Relaxed structures from a DFT study of a vacancy of O at the 180° domain wall on (110) in polar orthorhombic (Pca21) HfO2

They can include metastable forms and reference structures, such as a clean host or a free molecule. Learned potentials proposed many of the starting structures, and made any amorphous part.

The defect with the wall at one place (Hf72O143, charge +2), relaxed in r2SCAN+rVV10:
215
Lattice="10.0866 0 0 5.0433 7.2485 0 -0.0003 -2.2164 32.4521" pbc="T T T"
O 2.207 1.996 0.061
O 7.251 1.997 0.06
Hf 7.641 3.908 0.733
Hf 12.685 3.908 0.731
Hf 2.391 0.131 0.852
Hf 7.434 0.132 0.851
O 4.55 2.902 1.031
O 9.593 2.901 1.033
O 6.286 5.58 1.021
O 11.329 5.58 1.02
O 8.804 5.632 1.112
O 13.847 5.632 1.111
O 3.717 0.573 2.448
O 8.761 0.573 2.448
O 6.956 3.268 2.522
O 12 3.269 2.521
O 1.201 0.596 2.62
O 6.245 0.596 2.62
Hf 5.006 6.056 2.756
Hf 10.05 6.056 2.756
Hf 5.027 2.294 2.906
Hf 10.07 2.294 2.907
O 4.392 4.231 3.417
O 9.435 4.231 3.417
O 6.893 5.732 3.766
O 11.937 5.732 3.765
Hf 2.496 0.441 4.316
Hf 7.539 0.441 4.315
Hf 7.551 3.935 4.441
Hf 12.594 3.935 4.44
O 3.76 2.104 4.626
O 8.803 2.104 4.627
O 6.283 2.217 4.7
O 11.326 2.217 4.7
O 9.382 6.653 4.655
O 14.425 6.653 4.655
O 1.812 -0.141 6.149
O 6.855 -0.141 6.149
O 3.757 4.297 6.106
O 8.8 4.297 6.107
O 6.277 4.409 6.178
O 11.32 4.409 6.178
Hf 5.025 2.577 6.364
Hf 10.069 2.577 6.365
Hf 5.011 6.071 6.492
Hf 10.054 6.071 6.492
O 4.363 0.78 7.04
O 9.406 0.781 7.04
O 6.904 2.282 7.388
O 11.948 2.281 7.387
Hf 7.537 4.218 7.9
Hf 12.581 4.218 7.899
Hf 2.471 0.457 8.05
Hf 7.514 0.456 8.05
O 8.753 5.917 8.186
O 13.795 5.917 8.185
O 4.42 3.242 8.282
O 9.464 3.244 8.282
O 6.225 5.941 8.358
O 11.268 5.941 8.358
O 1.216 0.883 9.691
O 6.259 0.882 9.692
O 3.742 0.932 9.785
O 8.785 0.933 9.785
O 7.048 3.61 9.773
O 12.091 3.609 9.77
Hf 9.935 6.382 9.954
Hf 14.978 6.382 9.953
Hf 5.094 2.605 10.075
Hf 10.137 2.606 10.075
O 4.701 4.518 10.741
O 9.747 4.518 10.745
O 7.874 6.113 10.879
O 12.915 6.114 10.879
Hf 2.447 0.779 11.499
Hf 7.491 0.781 11.5
Hf 7.691 4.247 11.622
Hf 12.735 4.247 11.617
O 0.484 -0.225 11.838
O 5.526 -0.222 11.843
O 3.802 2.446 11.828
O 8.845 2.449 11.829
O 6.33 2.495 11.928
O 11.374 2.496 11.926
O 11.399 4.697 13.246
O 3.106 0.132 13.335
O 8.146 0.144 13.337
O 6.358 4.69 13.252
O 8.875 4.718 13.438
O 13.919 4.715 13.426
Hf 5.066 2.932 13.521
Hf 10.111 2.935 13.52
Hf 5.034 -0.822 13.682
Hf 10.077 -0.826 13.678
O 5.663 1.11 14.249
O 10.712 1.107 14.235
O 3.183 2.604 14.589
O 8.229 2.606 14.598
Hf 7.56 4.569 15.084
Hf 12.606 4.577 15.072
Hf 2.496 0.818 15.209
Hf 7.543 0.816 15.221
O 1.246 -1.032 15.433
O 6.291 -1.016 15.442
O 3.767 -0.896 15.544
O 8.812 -0.898 15.515
O 5.721 3.519 15.46
O 10.772 3.523 15.451
O 11.353 1.149 16.916
O 8.201 3.994 16.949
O 13.272 4.005 16.915
O 6.302 1.185 16.955
O 3.776 1.267 17.048
O 8.829 1.261 17.018
Hf 5.04 -0.522 17.145
Hf 10.085 -0.547 17.136
Hf 10.057 2.942 17.242
Hf 5.021 2.959 17.261
O 5.699 4.873 17.837
O 10.72 4.906 17.807
O 8.264 -0.847 18.259
O 3.266 -0.861 18.356
Hf 2.518 1.108 18.723
Hf 7.576 1.093 18.743
Hf 7.526 4.573 18.835
Hf 12.534 4.618 18.785
O 11.298 2.737 18.971
O 10.816 0.021 19.097
O 6.236 2.726 19.149
O 3.707 2.936 19.081
O 8.788 2.877 19.104
O 5.79 0.044 19.177
O 11.306 4.844 20.502
O 6.251 4.974 20.536
O 8.281 0.587 20.599
O 3.433 0.692 20.581
O 13.815 5.081 20.644
Hf 10.079 3.144 20.746
Hf 4.897 3.405 20.697
O 8.749 4.95 20.653
Hf 4.937 -0.727 20.809
Hf 10.089 -0.502 20.898
O 10.843 1.398 21.412
O 8.289 2.857 21.872
O 3.181 2.95 21.86
O 6.282 -0.478 22.368
Hf 7.537 4.777 22.393
Hf 12.536 4.85 22.397
Hf 2.558 1.082 22.498
O 1.277 -0.741 22.608
Hf 7.738 1.081 22.608
O 5.784 3.49 22.581
O 3.791 -0.668 22.704
O 10.748 3.82 22.678
O 8.848 -0.64 22.775
O 6.353 1.394 24.124
O 11.383 1.44 24.134
O 13.37 4.278 24.146
O 3.816 1.536 24.211
O 8.303 4.257 24.173
O 8.89 1.535 24.281
Hf 5.048 -0.28 24.396
Hf 10.153 -0.301 24.439
Hf 5.082 3.19 24.535
Hf 10.139 3.224 24.543
O 5.819 5.119 24.913
O 10.909 5.196 24.889
O 3.246 -0.593 25.432
O 8.314 -0.589 25.46
Hf 7.596 1.336 26.023
Hf 2.563 1.351 25.995
Hf 7.612 4.837 26.121
Hf 12.671 4.852 26.11
O 6.351 3.025 26.227
O 11.397 3.05 26.225
O 5.752 0.302 26.302
O 10.836 0.282 26.319
O 3.837 3.131 26.32
O 8.88 3.145 26.338
O 6.327 5.191 27.727
O 11.374 5.206 27.719
O 3.258 0.787 27.797
O 8.302 0.779 27.81
O 8.855 5.326 27.825
O 13.903 5.321 27.828
Hf 5.066 3.478 28.045
Hf 10.115 3.487 28.046
Hf 5.086 -0.27 28.164
Hf 10.133 -0.276 28.174
O 5.758 1.691 28.657
O 10.796 1.692 28.655
O 8.235 3.189 29.022
O 13.273 3.19 29.016
Hf 7.598 5.122 29.577
Hf 12.64 5.126 29.576
Hf 2.585 1.365 29.733
Hf 7.629 1.366 29.742
O 1.351 -0.42 29.821
O 6.394 -0.417 29.821
O 5.669 4.155 29.923
O 10.714 4.162 29.923
O 3.877 -0.392 30.002
O 8.922 -0.394 30.007
O 3.84 1.802 31.331
O 8.884 1.802 31.336
O 6.356 1.851 31.428
O 11.4 1.851 31.426
O 8.084 4.527 31.419
O 13.126 4.526 31.417
Hf 5.202 0.051 31.635
Hf 10.247 0.052 31.639
Hf 4.997 3.518 31.758
Hf 10.042 3.518 31.757
O 0.34 -1.817 32.377
O 5.383 -1.816 32.377

The defect with the wall at one place (Hf72O143, charge +2), relaxed in r2SCAN+rVV10:
215
Lattice="10.0866 0 0 5.0433 7.2485 0 -0.0003 -2.2164 32.4521" pbc="T T T"
O 2.259 2.015 0.077
O 7.304 2.016 0.077
Hf 7.686 3.931 0.697
Hf 12.729 3.93 0.696
Hf 2.442 0.149 0.819
Hf 7.485 0.148 0.815
O 4.606 2.925 1.036
O 9.65 2.928 1.041
O 6.331 5.599 1.027
O 11.374 5.596 1.026
O 8.847 5.645 1.126
O 13.889 5.647 1.124
O 8.821 0.599 2.444
O 3.775 0.592 2.45
O 7.03 3.295 2.535
O 12.071 3.283 2.534
O 1.258 0.621 2.636
O 6.301 0.618 2.624
Hf 5.065 6.086 2.717
Hf 10.11 6.082 2.719
Hf 5.1 2.324 2.876
Hf 10.143 2.328 2.88
O 4.464 4.258 3.433
O 9.514 4.261 3.447
O 6.947 5.757 3.797
O 11.993 5.755 3.787
Hf 2.573 0.471 4.282
Hf 7.614 0.479 4.27
Hf 7.633 3.967 4.419
Hf 12.68 3.969 4.407
O 3.844 2.119 4.631
O 8.885 2.134 4.64
O 14.491 6.673 4.649
O 6.364 2.253 4.713
O 11.41 2.256 4.742
O 9.455 6.67 4.657
O 1.932 -0.103 6.147
O 6.947 -0.092 6.112
O 3.823 4.3 6.114
O 8.874 4.336 6.152
O 6.347 4.412 6.216
O 11.4 4.417 6.247
Hf 5.09 2.603 6.334
Hf 10.136 2.629 6.343
Hf 5.119 6.093 6.439
Hf 10.155 6.111 6.459
O 4.433 0.775 7.034
O 9.499 0.808 7.004
O 6.909 2.304 7.459
O 11.907 2.29 7.559
Hf 7.6 4.244 7.94
Hf 12.658 4.26 7.921
Hf 2.607 0.475 8.033
Hf 7.686 0.522 7.983
O 13.965 5.887 8.168
O 4.357 3.17 8.295
O 8.941 5.876 8.347
O 6.389 6.029 8.302
O 11.47 6.089 8.277
O 9.382 3.191 8.373
O 8.914 0.745 9.699
O 3.883 0.873 9.734
O 6.405 0.982 9.843
O 6.895 3.738 9.797
O 11.731 3.852 9.779
O 1.385 0.851 9.851
Hf 5.098 6.294 9.944
Hf 10.281 6.553 9.895
Hf 10.24 2.423 10.005
Hf 5.088 2.647 10.095
O 4.331 4.547 10.607
O 6.886 6.007 11.07
O 11.998 6.102 11.059
Hf 2.597 0.678 11.59
Hf 7.684 0.752 11.595
O 8.896 2.673 11.565
Hf 12.618 4.232 11.695
O 4.348 -0.611 11.778
O 3.814 2.409 11.805
Hf 7.439 4.231 11.806
O 9.472 -0.279 11.875
O 11.387 2.481 11.9
O 6.329 2.51 11.972
O 6.849 0.18 13.343
O 8.823 4.544 13.322
O 13.88 4.59 13.33
O 1.83 0.158 13.371
O 11.361 4.686 13.409
O 6.286 4.685 13.478
Hf 5.023 2.849 13.635
Hf 10.128 2.869 13.593
Hf 5.051 -0.908 13.733
Hf 10.081 -0.875 13.741
O 4.314 1.02 14.109
O 9.31 1.097 14.085
O 11.931 2.557 14.629
O 6.862 2.56 14.657
Hf 7.581 4.486 15.219
Hf 12.614 4.501 15.192
Hf 2.521 0.738 15.318
Hf 7.548 0.753 15.307
O 8.822 -1.049 15.422
O 8.826 6.175 15.424
O 1.253 -0.954 15.535
O 6.296 -0.968 15.516
O 4.34 3.431 15.515
O 9.424 3.451 15.498
O 3.806 1.092 16.924
O 8.845 1.107 16.916
O 6.317 1.222 17.025
O 11.365 1.228 17.022
O 6.874 3.929 17.006
O 11.918 3.936 16.994
Hf 5.067 -0.621 17.242
Hf 10.104 -0.612 17.243
Hf 5.044 2.874 17.371
Hf 10.09 2.879 17.361
O 4.38 4.841 17.851
O 9.418 4.84 17.853
O 1.898 -0.91 18.219
O 6.947 -0.909 18.212
Hf 2.535 1.023 18.774
Hf 7.58 1.027 18.773
Hf 7.547 4.515 18.939
Hf 12.591 4.514 18.93
O 3.739 2.73 19.018
O 8.783 2.732 19.018
O 4.464 0.056 19.12
O 9.506 0.063 19.12
O 6.255 2.756 19.203
O 11.3 2.757 19.198
O 6.292 4.952 20.532
O 11.336 4.952 20.527
O 2.049 0.428 20.616
O 7.093 0.428 20.614
O 8.821 5.001 20.625
O 13.863 5.001 20.622
Hf 4.929 3.201 20.836
Hf 9.974 3.201 20.832
Hf 5.136 -0.581 20.955
Hf 10.178 -0.581 20.954
O 4.75 1.333 21.574
O 9.793 1.334 21.574
O 7.925 2.93 21.709
O 12.97 2.93 21.71
Hf 7.535 4.841 22.382
Hf 12.579 4.841 22.38
Hf 2.699 1.064 22.501
Hf 7.743 1.065 22.5
O 3.848 -0.736 22.67
O 8.891 -0.736 22.669
O 5.583 3.834 22.682
O 10.627 3.835 22.68
O 1.329 -0.683 22.761
O 6.373 -0.683 22.76
O 6.416 1.507 24.096
O 11.459 1.506 24.096
O 8.221 4.202 24.171
O 13.264 4.202 24.17
O 3.889 1.529 24.269
O 8.932 1.529 24.269
Hf 5.127 -0.259 24.405
Hf 10.17 -0.259 24.405
Hf 5.106 3.227 24.556
Hf 10.15 3.227 24.555
O 5.741 5.164 25.066
O 10.784 5.164 25.065
O 3.24 -0.583 25.415
O 8.283 -0.583 25.415
Hf 2.594 1.374 25.965
Hf 7.638 1.374 25.965
Hf 7.626 4.868 26.09
Hf 12.669 4.868 26.089
O 5.795 0.338 26.304
O 10.838 0.338 26.304
O 6.373 3.037 26.276
O 11.416 3.037 26.276
O 3.85 3.15 26.349
O 8.894 3.15 26.349
O 3.278 0.793 27.799
O 8.322 0.793 27.799
O 6.376 5.23 27.756
O 11.419 5.23 27.755
O 8.899 5.343 27.828
O 13.943 5.343 27.827
Hf 5.108 3.511 28.014
Hf 10.151 3.511 28.014
Hf 5.122 -0.244 28.141
Hf 10.166 -0.244 28.142
O 5.77 1.714 28.69
O 10.814 1.714 28.689
O 8.272 3.215 29.038
O 13.315 3.215 29.037
Hf 12.682 5.152 29.548
Hf 7.639 5.152 29.55
Hf 2.619 1.39 29.699
Hf 7.663 1.39 29.7
O 1.38 -0.398 29.836
O 6.424 -0.398 29.834
O 5.713 4.177 29.932
O 10.756 4.176 29.931
O 3.908 -0.374 30.008
O 8.951 -0.374 30.008
O 3.873 1.817 31.341
O 8.917 1.816 31.342
O 6.391 1.867 31.435
O 11.435 1.866 31.435
O 8.128 4.544 31.423
O 13.172 4.543 31.42
Hf 5.242 0.067 31.602
Hf 10.284 0.067 31.604
Hf 5.039 3.54 31.725
Hf 10.082 3.539 31.725
O 0.386 -1.796 32.395
O 5.432 -1.797 32.391

The defect with the wall at one place (Hf72O143, charge +2), relaxed in r2SCAN+rVV10:
215
Lattice="10.0866 0 0 5.0433 7.2485 0 -0.0003 -2.2164 32.4521" pbc="T T T"
O 2.196 2.002 0.068
O 7.239 2.002 0.068
Hf 7.628 3.915 0.722
Hf 12.671 3.915 0.722
Hf 2.377 0.136 0.843
Hf 7.42 0.136 0.842
O 4.538 2.908 1.034
O 9.582 2.908 1.034
O 6.271 5.585 1.025
O 11.314 5.585 1.025
O 8.789 5.637 1.117
O 13.832 5.637 1.117
O 3.702 0.579 2.453
O 8.746 0.579 2.452
O 6.947 3.275 2.525
O 11.991 3.274 2.525
O 1.187 0.602 2.625
O 6.23 0.603 2.624
Hf 4.993 6.064 2.746
Hf 10.037 6.064 2.747
Hf 5.016 2.303 2.898
Hf 10.06 2.303 2.898
O 4.384 4.239 3.426
O 9.427 4.239 3.426
O 6.88 5.741 3.773
O 11.924 5.741 3.772
Hf 7.528 0.45 4.306
Hf 2.485 0.45 4.307
Hf 7.541 3.943 4.431
Hf 12.585 3.943 4.43
O 3.752 2.11 4.631
O 8.795 2.11 4.63
O 6.274 2.224 4.705
O 11.318 2.224 4.706
O 9.369 6.66 4.659
O 14.411 6.659 4.658
O 3.743 4.301 6.114
O 8.786 4.304 6.113
O 1.802 -0.133 6.154
O 6.843 -0.134 6.152
O 6.263 4.416 6.182
O 11.307 4.416 6.182
Hf 5.014 2.586 6.356
Hf 10.056 2.587 6.354
Hf 5 6.079 6.483
Hf 10.042 6.079 6.483
O 4.353 0.79 7.049
O 9.397 0.789 7.045
O 6.894 2.291 7.394
O 11.933 2.291 7.399
Hf 7.525 4.226 7.896
Hf 12.569 4.226 7.893
Hf 2.46 0.465 8.041
Hf 7.505 0.465 8.036
O 8.743 5.925 8.19
O 13.788 5.924 8.187
O 4.412 3.252 8.291
O 9.451 3.25 8.287
O 6.217 5.945 8.365
O 11.262 5.944 8.363
O 1.206 0.884 9.698
O 6.247 0.894 9.687
O 3.733 0.944 9.793
O 8.778 0.937 9.782
O 7.039 3.616 9.781
O 12.086 3.608 9.779
Hf 9.926 6.388 9.942
Hf 14.967 6.385 9.944
Hf 5.085 2.617 10.073
Hf 10.129 2.612 10.066
O 9.741 4.526 10.749
O 4.692 4.525 10.763
O 7.866 6.118 10.889
O 12.903 6.118 10.877
Hf 2.439 0.787 11.489
Hf 7.481 0.793 11.475
Hf 7.688 4.253 11.622
Hf 12.725 4.252 11.611
O 0.469 -0.225 11.842
O 5.514 -0.212 11.834
O 8.842 2.455 11.827
O 3.799 2.454 11.86
O 6.328 2.514 11.943
O 11.368 2.49 11.939
O 11.404 4.684 13.248
O 3.065 0.144 13.34
O 8.134 0.154 13.304
O 6.353 4.713 13.29
O 8.875 4.707 13.436
Hf 10.11 2.936 13.519
Hf 5.07 2.958 13.525
O 13.908 4.71 13.462
Hf 5.013 -0.834 13.656
Hf 10.061 -0.821 13.671
O 5.635 1.12 14.226
O 10.695 1.087 14.258
O 8.237 2.616 14.604
O 3.236 2.6 14.703
Hf 7.577 4.569 15.121
Hf 12.607 4.582 15.099
Hf 2.474 0.795 15.215
Hf 7.485 0.837 15.165
O 6.259 -1.049 15.386
O 3.745 -0.899 15.495
O 8.752 -0.844 15.47
O 5.782 3.518 15.529
O 10.811 3.505 15.457
O 6.239 6.184 15.569
O 6.265 1.076 16.888
O 11.297 1.211 16.922
O 3.709 1.178 17.031
O 8.771 1.312 17.02
O 8.278 4.054 16.972
O 13.515 4.155 16.953
Hf 5.038 -0.627 17.131
Hf 9.944 -0.362 17.081
Hf 4.941 2.747 17.183
Hf 10.093 2.974 17.276
O 10.836 4.867 17.797
O 8.226 -0.825 18.239
O 3.245 -0.916 18.253
O 6.285 2.998 18.743
Hf 2.498 1.007 18.773
Hf 7.496 1.078 18.776
Hf 12.645 4.556 18.876
O 0.742 -0.274 18.964
O 11.368 2.734 18.991
Hf 7.742 4.556 18.985
O 5.709 0.046 19.06
O 3.796 2.808 19.078
O 8.853 2.834 19.15
O 8.331 0.505 20.526
O 6.354 4.871 20.495
O 11.384 4.916 20.509
O 3.265 0.485 20.555
O 13.905 5.011 20.592
O 8.893 5.01 20.662
Hf 5.054 3.194 20.773
Hf 10.158 3.174 20.816
Hf 10.128 -0.58 20.914
Hf 5.098 -0.548 20.923
O 10.869 1.346 21.295
O 5.875 1.422 21.266
O 3.258 2.877 21.815
O 8.325 2.88 21.842
Hf 7.597 4.813 22.397
Hf 12.652 4.828 22.37
Hf 2.572 1.068 22.505
Hf 7.631 1.082 22.494
O 1.313 -0.747 22.603
O 6.359 -0.722 22.602
O 3.843 -0.617 22.722
O 8.886 -0.632 22.704
O 10.847 3.748 22.692
O 5.761 3.77 22.673
O 6.335 1.431 24.107
O 11.375 1.415 24.116
O 3.813 1.546 24.237
O 8.861 1.54 24.238
O 8.309 4.267 24.171
O 13.351 4.274 24.159
Hf 5.084 -0.288 24.426
Hf 10.122 -0.297 24.425
Hf 5.087 3.209 24.541
Hf 10.135 3.204 24.55
O 5.788 5.156 25.001
O 10.825 5.157 25
O 3.24 -0.591 25.438
O 8.279 -0.59 25.432
Hf 2.562 1.348 25.987
Hf 7.604 1.353 25.986
Hf 7.609 4.851 26.121
Hf 12.651 4.851 26.112
O 6.351 3.03 26.236
O 11.394 3.028 26.235
O 5.763 0.317 26.315
O 10.806 0.311 26.315
O 3.828 3.14 26.334
O 8.873 3.138 26.339
O 6.331 5.205 27.743
O 11.374 5.205 27.74
O 3.248 0.787 27.802
O 8.29 0.787 27.8
O 8.855 5.33 27.831
O 13.898 5.33 27.827
Hf 5.063 3.491 28.035
Hf 10.108 3.491 28.039
Hf 5.082 -0.262 28.162
Hf 10.124 -0.262 28.162
O 5.74 1.701 28.673
O 10.784 1.7 28.672
O 8.227 3.199 29.026
O 13.27 3.199 29.024
Hf 7.59 5.134 29.572
Hf 12.635 5.134 29.57
Hf 2.576 1.374 29.725
Hf 7.619 1.374 29.725
O 1.339 -0.411 29.828
O 6.383 -0.412 29.827
O 5.66 4.165 29.929
O 10.705 4.165 29.93
O 3.866 -0.386 30.007
O 8.909 -0.387 30.006
O 3.826 1.806 31.338
O 8.87 1.806 31.338
O 6.343 1.856 31.431
O 11.387 1.856 31.431
O 8.071 4.531 31.423
O 13.115 4.532 31.422
Hf 5.192 0.057 31.628
Hf 10.235 0.057 31.628
Hf 4.985 3.525 31.747
Hf 10.028 3.524 31.748
O 0.328 -1.81 32.385
O 5.371 -1.81 32.385

The defect with the wall at one place (Hf72O143, charge +2), relaxed in r2SCAN+rVV10:
215
Lattice="10.0866 0 0 5.0433 7.2485 0 -0.0003 -2.2164 32.4521" pbc="T T T"
O 2.197 2.004 0.069
O 7.24 2.004 0.069
Hf 7.628 3.916 0.724
Hf 12.672 3.915 0.724
Hf 2.378 0.137 0.843
Hf 7.421 0.137 0.842
O 4.54 2.91 1.035
O 9.584 2.91 1.035
O 6.271 5.586 1.025
O 11.315 5.585 1.025
O 8.789 5.637 1.117
O 13.832 5.637 1.116
O 3.705 0.579 2.449
O 8.748 0.579 2.449
O 6.947 3.274 2.529
O 11.991 3.274 2.528
O 1.187 0.601 2.628
O 6.231 0.602 2.627
Hf 4.993 6.063 2.746
Hf 10.036 6.063 2.747
Hf 5.017 2.303 2.899
Hf 10.06 2.303 2.899
O 4.379 4.238 3.428
O 9.423 4.238 3.428
O 6.872 5.735 3.779
O 11.916 5.735 3.777
Hf 2.485 0.449 4.307
Hf 7.528 0.449 4.305
Hf 7.542 3.944 4.436
Hf 12.585 3.944 4.435
O 3.75 2.109 4.631
O 8.793 2.109 4.63
O 6.272 2.232 4.712
O 11.315 2.231 4.712
O 9.364 6.652 4.655
O 14.407 6.651 4.654
O 1.802 -0.127 6.139
O 6.843 -0.127 6.137
O 3.738 4.296 6.125
O 8.781 4.298 6.126
O 6.261 4.406 6.217
O 11.304 4.406 6.214
Hf 5.003 2.582 6.359
Hf 10.045 2.582 6.357
Hf 5.002 6.081 6.482
Hf 10.043 6.08 6.483
O 4.33 0.776 7.023
O 9.373 0.775 7.019
O 6.845 2.28 7.433
O 11.885 2.28 7.436
Hf 7.518 4.222 7.927
Hf 12.562 4.222 7.923
Hf 2.48 0.474 8.043
Hf 7.522 0.472 8.037
O 8.786 5.894 8.227
O 13.831 5.891 8.223
O 4.314 3.177 8.305
O 9.356 3.176 8.303
O 6.266 6.002 8.326
O 11.307 5.998 8.322
O 3.722 0.825 9.741
O 8.772 0.817 9.731
O 1.205 0.935 9.816
O 6.243 0.942 9.805
O 6.832 3.648 9.79
O 11.879 3.639 9.789
Hf 5.002 6.357 9.96
Hf 10.043 6.358 9.962
Hf 4.989 2.611 10.107
Hf 10.035 2.606 10.101
O 4.337 4.571 10.677
O 9.381 4.569 10.674
O 6.864 6.064 11.042
O 11.917 6.064 11.015
Hf 2.474 0.748 11.515
Hf 7.511 0.756 11.493
Hf 7.497 4.24 11.669
Hf 12.541 4.239 11.655
O 3.703 2.449 11.84
O 8.741 2.444 11.812
O 4.385 -0.226 11.91
O 9.431 -0.229 11.915
O 6.217 2.478 12
O 11.263 2.457 12.005
O 11.292 4.653 13.31
O 1.975 0.119 13.421
O 7.018 0.13 13.368
O 6.243 4.663 13.35
O 8.775 4.698 13.414
O 13.817 4.701 13.425
Hf 4.893 2.919 13.578
Hf 9.922 2.907 13.562
Hf 5.073 -0.876 13.674
Hf 10.112 -0.862 13.67
O 9.741 1.046 14.405
O 4.732 1.059 14.397
O 7.839 2.644 14.506
O 2.854 2.636 14.562
Hf 7.49 4.556 15.142
Hf 12.526 4.561 15.113
Hf 2.613 0.758 15.236
Hf 7.608 0.775 15.189
O 3.775 -1.011 15.423
O 8.793 -0.99 15.412
O 6.296 -1.012 15.524
O 10.571 3.558 15.455
O 5.546 3.598 15.55
O 1.254 -1.019 15.673
O 6.31 1.151 16.841
O 11.352 1.273 16.848
O 8.801 1.311 17.037
O 8.17 3.99 16.988
O 13.324 3.995 16.959
Hf 5.057 -0.603 17.134
Hf 9.991 -0.328 17.051
O 3.76 1.158 17.064
Hf 4.946 2.751 17.238
Hf 10.08 2.984 17.299
O 10.752 4.87 17.861
O 3.223 -0.918 18.227
O 8.244 -0.854 18.186
Hf 2.501 1.018 18.775
Hf 7.522 1.081 18.763
O 6.284 2.981 18.811
O 10.812 -0.214 18.94
Hf 12.625 4.559 18.872
O 5.728 0.066 19.041
O 11.364 2.724 19.015
Hf 7.744 4.557 18.985
O 3.796 2.822 19.101
O 8.852 2.829 19.159
O 3.259 0.484 20.545
O 8.316 0.496 20.516
O 6.349 4.908 20.483
O 11.382 4.927 20.518
O 13.903 5.017 20.592
O 8.895 5.016 20.663
Hf 5.062 3.207 20.778
Hf 10.158 3.18 20.82
Hf 10.126 -0.572 20.91
Hf 5.103 -0.539 20.921
O 10.857 1.349 21.31
O 5.852 1.421 21.289
O 3.256 2.882 21.817
O 8.313 2.886 21.835
Hf 7.601 4.825 22.396
Hf 12.654 4.834 22.368
Hf 2.572 1.076 22.505
Hf 7.627 1.088 22.494
O 1.314 -0.741 22.605
O 6.36 -0.719 22.605
O 3.847 -0.608 22.716
O 8.889 -0.623 22.698
O 5.765 3.784 22.672
O 10.846 3.753 22.695
O 6.337 1.438 24.108
O 11.378 1.421 24.118
O 8.862 1.547 24.236
O 3.815 1.552 24.237
O 8.312 4.276 24.168
O 13.354 4.283 24.159
Hf 5.085 -0.282 24.425
Hf 10.123 -0.29 24.422
Hf 5.088 3.217 24.54
Hf 10.136 3.209 24.552
O 5.789 5.163 25.002
O 10.826 5.163 25.002
O 3.242 -0.585 25.436
O 8.28 -0.584 25.43
Hf 2.564 1.354 25.987
Hf 7.606 1.359 25.985
Hf 7.61 4.858 26.12
Hf 12.652 4.857 26.112
O 6.352 3.037 26.234
O 11.396 3.034 26.236
O 5.765 0.323 26.314
O 10.806 0.316 26.314
O 3.83 3.146 26.333
O 8.873 3.144 26.338
O 6.332 5.21 27.743
O 11.376 5.21 27.74
O 3.249 0.792 27.801
O 8.291 0.792 27.799
O 8.857 5.335 27.831
O 13.899 5.335 27.826
Hf 5.065 3.496 28.035
Hf 10.11 3.496 28.039
Hf 5.083 -0.257 28.161
Hf 10.125 -0.257 28.161
O 5.742 1.705 28.672
O 10.785 1.705 28.671
O 8.23 3.203 29.027
O 13.272 3.203 29.025
Hf 7.592 5.138 29.572
Hf 12.636 5.138 29.57
Hf 2.577 1.378 29.726
Hf 7.62 1.378 29.725
O 1.34 -0.407 29.828
O 6.384 -0.407 29.827
O 5.662 4.168 29.928
O 10.707 4.168 29.93
O 3.867 -0.383 30.006
O 8.91 -0.383 30.006
O 3.827 1.808 31.339
O 8.87 1.808 31.339
O 6.344 1.858 31.431
O 11.388 1.858 31.431
O 8.074 4.535 31.423
O 13.117 4.535 31.422
Hf 5.193 0.059 31.628
Hf 10.236 0.059 31.628
Hf 4.986 3.527 31.747
Hf 10.029 3.526 31.748
O 0.33 -1.808 32.385
O 5.373 -1.809 32.384
